Relaxed point defects in ScYN2 (Pna21)

Each is one defect in a periodic cell, named by the atoms that it adds and removes. Nearby atoms may have rearranged, and its site needn't be the most stable one. Unless it was free, the lattice is the bulk crystal's, which may come from another functional.

One N vacancy (N31Sc16Y16), relaxed in r2SCAN:
63
Lattice="6.692 -7.6965 0 6.692 7.6965 0 -20.0761 0 9.4986" pbc="T T T"
Y -0.625 -4.812 2.287
N 3.837 -4.743 2.287
Sc 2.847 -2.891 2.287
N 0.646 -2.81 2.287
N -2.677 -1.055 2.287
Sc -0.524 -1.009 2.286
N 3.989 -1.01 2.287
Sc 6.186 -0.957 2.287
N 7.165 0.895 2.287
Y -3.954 0.96 2.287
Y 2.727 0.969 2.287
Y -0.626 2.893 2.287
N 3.801 2.927 2.287
Sc 2.843 4.795 2.287
N 0.636 4.87 2.287
N -0.451 -0.875 4.58
Sc -6.189 0.959 4.64
N -4.028 -6.654 4.652
Sc -2.855 -4.804 4.66
Y -6.067 -2.898 4.657
N -3.811 -2.949 4.653
Y 0.625 -2.873 4.66
Y -2.712 -0.964 4.66
N -7.163 -0.901 4.673
N -3.999 1.04 4.657
N -7.348 2.809 4.659
N -0.645 2.79 4.651
Sc -2.841 2.896 4.659
N -3.812 4.75 4.65
Y -2.74 6.74 4.657
Sc 0.499 0.959 4.826
N -9.57 -4.744 7.035
Sc -10.537 -2.89 7.038
N -6.041 -2.8 7.035
N -9.371 -1.041 7.036
Sc -7.196 -0.967 6.972
N -2.679 -1.041 7.036
N -12.915 0.901 7.029
N -6.223 0.901 7.043
Y -3.943 0.962 7.012
Y -7.32 2.91 7.011
N -9.57 2.953 7.037
Sc -10.537 4.807 7.034
N -6.041 4.896 7.037
Y -7.32 -4.787 7.061
Sc -13.888 -0.967 7.1
Y -10.635 0.963 7.06
Sc -12.885 -6.738 9.245
N -14.029 -4.906 9.421
N -17.196 -2.947 9.422
Y -12.759 -2.898 9.415
N -10.504 -2.949 9.418
Y -16.124 -0.957 9.415
Y -9.405 -0.964 9.412
N -13.855 -0.901 9.399
N -17.412 1.043 9.42
Sc -12.881 0.959 9.432
N -10.691 1.04 9.415
N -14.041 2.809 9.413
Sc -16.239 2.892 9.411
Sc -9.533 2.896 9.413
Y -12.759 4.824 9.412
N -13.835 6.821 9.492
